Relaxed surfaces of AgPt4Au (P3m1)

Miller indices refer to the conventional cell with roughly a = 2.8 Å, c = 13.9 Å. A slab's termination, or an adsorbate's site, needn't be the most stable one. Unless it was free, the lattice is the bulk crystal's, which may come from another functional.

A (0001) slab (1 Ag, 1 Au and 4 Pt atoms), relaxed in RPBE with the first 2 atoms held:
6
Lattice="2.8414 0 0 -1.4207 2.4608 0 0 0 26.1646" pbc="T T F"
Pt 1.421 0.82 11.923
Pt 0 0 14.218
Ag 0 0 7.199
Pt 0 1.641 9.605
Pt 0 1.641 16.522
Au 1.421 0.82 18.98

A (0001) slab with C added as an adsorbate (4 Ag, 4 Au, 1 C and 16 Pt atoms), relaxed in RPBE with the first 16 atoms held:
25
Lattice="5.6829 0 0 -2.8414 4.9215 0 0 0 26.1646" pbc="T T F"
Ag 0 0 5.949
Ag 2.841 0 5.949
Ag -1.421 2.461 5.949
Ag 1.421 2.461 5.949
Pt 0 1.641 8.355
Pt 2.841 1.641 8.355
Pt -1.421 4.101 8.355
Pt 1.421 4.101 8.355
Pt 1.421 0.82 10.673
Pt 4.262 0.82 10.673
Pt 0 3.281 10.673
Pt 2.841 3.281 10.673
Pt 0 0 12.968
Pt 2.841 0 12.968
Pt -1.421 2.461 12.968
Pt 1.421 2.461 12.968
Pt 2.841 1.63 15.253
Pt -1.412 4.107 15.253
Pt 1.411 4.107 15.253
Pt 0 1.64 15.353
Au 2.841 3.281 17.614
Au 1.389 0.839 17.793
Au 4.295 0.839 17.797
Au 0 3.244 17.793
C -0.001 4.921 18.924

A (0001) slab with C added as an adsorbate (4 Ag, 4 Au, 1 C and 16 Pt atoms), relaxed in RPBE with the first 16 atoms held:
25
Lattice="5.6829 0 0 -2.8414 4.9215 0 0 0 26.1646" pbc="T T F"
Ag 0 0 5.949
Ag 2.841 0 5.949
Ag -1.421 2.461 5.949
Ag 1.421 2.461 5.949
Pt 0 1.641 8.355
Pt 2.841 1.641 8.355
Pt -1.421 4.101 8.355
Pt 1.421 4.101 8.355
Pt 1.421 0.82 10.673
Pt 4.262 0.82 10.673
Pt 0 3.281 10.673
Pt 2.841 3.281 10.673
Pt 0 0 12.968
Pt 2.841 0 12.968
Pt -1.421 2.461 12.968
Pt 1.421 2.461 12.968
Pt 0 1.641 15.253
Pt 2.841 1.624 15.283
Pt -1.406 4.11 15.283
Pt 1.406 4.11 15.283
Au 2.841 3.281 17.634
Au 1.444 0.807 17.807
Au 4.239 0.807 17.807
Au 0 3.308 17.807
C 0 1.641 18.974

A (0001) slab with CH3 added as an adsorbate (4 Ag, 4 Au, 1 C, 3 H and 16 Pt atoms), relaxed in RPBE with the first 16 atoms held:
28
Lattice="5.6829 0 0 -2.8414 4.9215 0 0 0 26.1646" pbc="T T F"
Ag 0 0 5.949
Ag 2.841 0 5.949
Ag -1.421 2.461 5.949
Ag 1.421 2.461 5.949
Pt 0 1.641 8.355
Pt 2.841 1.641 8.355
Pt -1.421 4.101 8.355
Pt 1.421 4.101 8.355
Pt 1.421 0.82 10.673
Pt 4.262 0.82 10.673
Pt 0 3.281 10.673
Pt 2.841 3.281 10.673
Pt 0 0 12.968
Pt 2.841 0 12.968
Pt -1.421 2.461 12.968
Pt 1.421 2.461 12.968
Pt 0.015 1.632 15.275
Pt 2.826 1.632 15.275
Pt -1.421 4.119 15.275
Pt 1.421 4.101 15.261
Au 4.262 0.821 17.665
Au -0.001 3.281 17.665
Au 2.842 3.281 17.665
Au 1.421 0.82 18.01
C 1.421 0.82 20.14
H 2.357 1.277 20.472
H 0.557 1.403 20.472
H -1.493 4.702 20.472

A (0001) slab with CH3 added as an adsorbate (4 Ag, 4 Au, 1 C, 3 H and 16 Pt atoms), relaxed in RPBE with the first 16 atoms held:
28
Lattice="5.6829 0 0 -2.8414 4.9215 0 0 0 26.1646" pbc="T T F"
Au 1.421 0.82 5.935
Au 4.262 0.82 5.935
Au 0 3.281 5.935
Au 2.841 3.281 5.935
Pt 0 1.641 8.393
Pt 2.841 1.641 8.393
Pt -1.421 4.101 8.393
Pt 1.421 4.101 8.393
Pt 0 0 10.696
Pt 2.841 0 10.696
Pt -1.421 2.461 10.696
Pt 1.421 2.461 10.696
Pt 1.421 0.82 12.991
Pt 4.262 0.82 12.991
Pt 0 3.281 12.991
Pt 2.841 3.281 12.991
Pt -0.001 1.627 15.31
Pt 2.84 1.64 15.302
Pt -1.433 4.107 15.31
Pt 1.431 4.107 15.31
Ag 1.418 2.458 17.673
Ag 4.259 2.459 17.673
Ag -0.003 4.92 17.673
Ag 2.838 4.919 17.904
C 2.831 4.915 20.099
H 0.433 0.933 20.444
H -2.26 4.06 20.442
H 1.795 4.829 20.439
